Relaxed point defects in SbNb3 (Pm-3n)

Each is one defect in a periodic cell, named by the atoms that it adds and removes. Nearby atoms may have rearranged, and its site needn't be the most stable one. Unless it was free, the lattice is the bulk crystal's, which may come from another functional.

One interstitial H atom (HNb6Sb2), relaxed in r2SCAN with the lattice free:
9
Lattice="-5.3078 0 0 0 0 5.3078 5.3078 5.3288 5.3078" pbc="T T T"
H 0.005 1.29 2.572
Nb 0.005 2.672 3.912
Nb -2.649 1.29 5.225
Nb 2.658 3.954 5.225
Nb 0.005 2.672 6.539
Sb -2.649 2.607 7.879
Nb 1.345 5.236 7.879
Nb 3.972 5.236 7.879
Sb 0.005 5.302 10.533
